Relaxed structures from a DFT study of one Li atom on free-standing pristine monolayer InSe

They can include metastable forms and reference structures, such as a clean host or a free molecule. Learned potentials proposed many of the starting structures, and made any amorphous part.

A slab (In32LiSe32, net moment 1 μB), relaxed in r2SCAN+rVV10:
65
Lattice="16.0297 0 0 -8.0149 13.8821 0 0 0 19" pbc="T T F"
Se 2.016 1.166 6.232
Se 14.01 1.166 6.233
Se 8.014 11.552 6.234
Se 6.018 1.157 6.3
Se 10.007 1.158 6.3
Se 4.011 4.636 6.299
Se 8.013 4.627 6.312
Se 12.015 4.636 6.299
Se -0.001 4.658 6.254
Se -2.003 8.099 6.287
Se 2.001 8.099 6.287
Se 6.006 8.09 6.3
Se 10.021 8.09 6.299
Se -3.981 11.553 6.254
Se -0.001 11.567 6.287
Se 3.979 11.553 6.253
In -0.001 2.326 7.462
In 4.002 2.312 7.542
In 12.024 2.312 7.542
In 8.014 9.259 7.544
In -6 12.72 7.462
In 5.999 12.719 7.462
In 8.013 2.317 7.585
In -2.003 5.79 7.558
In 2 5.791 7.559
In 6.012 5.783 7.585
In 10.014 5.784 7.585
In -4.004 9.254 7.558
In -0.001 9.255 7.565
In 4 9.254 7.558
In -2.001 12.72 7.559
In 1.998 12.72 7.559
In -0.001 2.371 10.245
In -5.962 12.698 10.245
In 5.96 12.697 10.245
In 4.066 2.349 10.344
In 11.96 2.349 10.344
In 8.014 9.185 10.345
In 8.013 2.317 10.38
In -2.008 5.794 10.35
In 2.004 5.794 10.351
In 6.01 5.783 10.38
In 10.015 5.784 10.38
In -4.002 9.249 10.351
In 3.999 9.249 10.351
In -0.001 9.255 10.357
In -1.996 12.722 10.352
In 1.993 12.722 10.352
Se 1.972 1.14 11.564
Se 14.055 1.14 11.562
Se -0.002 4.615 11.619
Se -2.005 8.098 11.638
Se 2.003 8.098 11.639
Se -4.02 11.575 11.619
Se -0.001 11.568 11.639
Se 4.017 11.575 11.619
Se 8.014 11.605 11.562
Se 6.006 1.148 11.651
Se 10.02 1.147 11.651
Se 3.995 4.63 11.652
Se 8.013 4.628 11.66
Se 12.03 4.63 11.651
Se 6.002 8.106 11.651
Se 10.025 8.106 11.652
Li -0.002 0.001 12.768

A slab (In32LiSe32, net moment 1 μB), relaxed in r2SCAN+rVV10:
65
Lattice="16.0297 0 0 -8.0149 13.8821 0 0 0 19" pbc="T T F"
Se 14.025 1.233 6.129
Se 3.942 11.533 6.144
Se 8.079 11.534 6.132
Se 2.015 1.164 6.229
Se 10.005 1.163 6.242
Se 0.005 4.644 6.248
Se -2.004 8.1 6.248
Se 6.01 8.087 6.234
Se -0.015 11.566 6.25
Se 6.009 1.156 6.267
Se 4.006 4.629 6.265
Se 8.013 4.628 6.261
Se 12.013 4.642 6.257
Se 1.994 8.089 6.252
Se 10.025 8.088 6.253
Se -3.991 11.566 6.253
In 6.014 12.731 7.193
In 0.001 2.317 7.475
In 4.006 2.317 7.534
In 8.008 2.317 7.535
In 12.023 2.314 7.486
In -2.004 5.79 7.522
In 2.005 5.785 7.539
In 6.012 5.784 7.531
In 10.01 5.785 7.541
In -4.005 9.251 7.524
In -0.005 9.254 7.525
In 4.005 9.251 7.488
In 8.012 9.259 7.485
In -6.008 12.728 7.48
In -2 12.727 7.544
In 1.996 12.725 7.492
In 6.009 12.726 9.953
In 0.043 2.322 10.276
In 4.022 2.322 10.328
In 7.995 2.324 10.329
In 11.974 2.324 10.286
In -2.006 5.787 10.311
In 2.001 5.783 10.331
In 6.004 5.765 10.326
In 10.016 5.782 10.333
In 4.021 9.211 10.287
In 8 9.204 10.285
In -4.003 9.253 10.313
In -0.001 9.253 10.315
In -2.005 12.725 10.335
In -5.982 12.762 10.28
In 1.97 12.756 10.29
Se 14.026 1.066 11.468
Se 4.087 11.615 11.471
Se 7.935 11.613 11.464
Se 2.004 1.16 11.596
Se 6.007 1.154 11.615
Se 10.011 1.159 11.599
Se -0.011 4.608 11.59
Se 4.002 4.628 11.614
Se 8.012 4.63 11.613
Se 12.03 4.612 11.596
Se -2.004 8.097 11.598
Se 2.013 8.111 11.595
Se 6.008 8.091 11.601
Se 10.01 8.113 11.594
Se -4.03 11.57 11.592
Se 0.015 11.568 11.597
Li 6.014 12.727 12.871

A slab (In32LiSe32, net moment 1 μB), relaxed in r2SCAN+rVV10:
65
Lattice="16.0297 0 0 -8.0149 13.8821 0 0 0 19" pbc="T T F"
Se 1.956 1.184 6.235
Se 5.993 1.182 6.229
Se -4.039 11.571 6.227
Se 9.995 1.177 6.299
Se 13.984 1.175 6.298
Se 11.991 4.645 6.307
Se -0.038 4.654 6.298
Se 3.975 4.677 6.254
Se 7.988 4.654 6.3
Se -2.033 8.108 6.299
Se 1.974 8.116 6.284
Se 5.976 8.117 6.283
Se 9.982 8.107 6.299
Se -0.005 11.571 6.254
Se 3.976 11.584 6.285
Se 7.956 11.571 6.253
In -0.031 2.331 7.542
In 3.977 2.344 7.459
In 7.977 2.329 7.541
In -4.04 9.279 7.539
In -6.053 12.735 7.459
In -2.026 12.737 7.459
In 11.99 2.335 7.583
In -2.039 5.8 7.583
In 1.974 5.808 7.558
In 5.977 5.81 7.558
In 9.991 5.8 7.583
In -0.025 9.27 7.556
In 3.975 9.273 7.562
In 7.975 9.271 7.557
In 1.977 12.739 7.557
In 5.975 12.739 7.558
In 3.979 2.388 10.243
In -6.089 12.712 10.243
In -1.988 12.714 10.242
In -0.096 2.369 10.344
In 8.04 2.367 10.344
In -4.041 9.206 10.343
In -0.024 9.264 10.349
In 7.974 9.265 10.35
In 1.983 12.741 10.349
In 11.99 2.335 10.378
In -2.039 5.801 10.378
In 1.97 5.811 10.351
In 5.981 5.814 10.35
In 9.991 5.8 10.377
In 3.975 9.273 10.355
In 5.97 12.74 10.351
Se 2.001 1.157 11.557
Se 5.948 1.154 11.565
Se 9.982 1.166 11.648
Se 3.976 4.631 11.617
Se 7.973 4.649 11.649
Se -2.03 8.124 11.647
Se 1.972 8.116 11.638
Se 5.977 8.117 11.639
Se 9.979 8.123 11.647
Se -4.038 11.624 11.567
Se -0.044 11.593 11.613
Se 3.976 11.586 11.638
Se 7.996 11.592 11.615
Se 13.995 1.165 11.651
Se -0.023 4.649 11.651
Se 11.991 4.645 11.66
Li 3.968 0.025 12.773

A slab (In32LiSe32, net moment 1 μB), relaxed in r2SCAN+rVV10:
65
Lattice="16.0297 0 0 -8.0149 13.8821 0 0 0 19" pbc="T T F"
Se 2.045 1.145 6.797
Se 9.975 1.145 6.797
Se 6.009 1.151 6.81
Se 4.006 4.628 6.829
Se 8.012 4.628 6.831
Se 0.009 4.671 6.796
Se 12.01 4.671 6.797
Se -2.005 8.099 6.834
Se 1.997 8.101 6.809
Se 6.01 8.098 6.831
Se 10.023 8.102 6.808
Se 3.974 11.538 6.796
Se 8.046 11.539 6.796
Se -4.008 11.568 6.833
Se -0.001 11.569 6.834
Se 14.024 1.157 7.013
In 4.034 2.317 8.103
In 7.985 2.315 8.102
In 0.147 2.401 8.07
In 11.871 2.401 8.07
In -2.005 5.789 8.102
In 2.018 5.808 8.102
In 6.009 5.784 8.105
In 10.002 5.809 8.101
In 3.993 9.231 8.102
In 8.027 9.232 8.102
In -4.012 9.254 8.105
In 0.002 9.254 8.105
In 6.01 12.552 8.07
In -6.008 12.723 8.103
In -2.005 12.729 8.106
In 1.999 12.724 8.104
Li 14.024 1.156 9.501
In 4.034 2.316 10.9
In 7.986 2.315 10.898
In 0.148 2.401 10.93
In 11.871 2.401 10.931
In -2.006 5.789 10.896
In 2.017 5.808 10.898
In 6.008 5.784 10.895
In 10.002 5.809 10.897
In 3.993 9.23 10.898
In 8.028 9.23 10.898
In -4.011 9.253 10.895
In 0.002 9.252 10.895
In 6.01 12.552 10.931
In -6.009 12.723 10.897
In -2.006 12.728 10.896
In 1.999 12.723 10.898
Se 14.024 1.157 11.988
Se 2.045 1.144 12.203
Se 9.974 1.145 12.204
Se 6.01 1.151 12.191
Se 4.006 4.628 12.172
Se 8.013 4.628 12.169
Se 0.008 4.671 12.203
Se 12.01 4.671 12.204
Se -2.005 8.098 12.167
Se 1.998 8.101 12.192
Se 6.01 8.098 12.169
Se 10.023 8.101 12.192
Se 3.974 11.538 12.205
Se 8.046 11.538 12.204
Se -4.009 11.568 12.167
Se -0.001 11.568 12.166
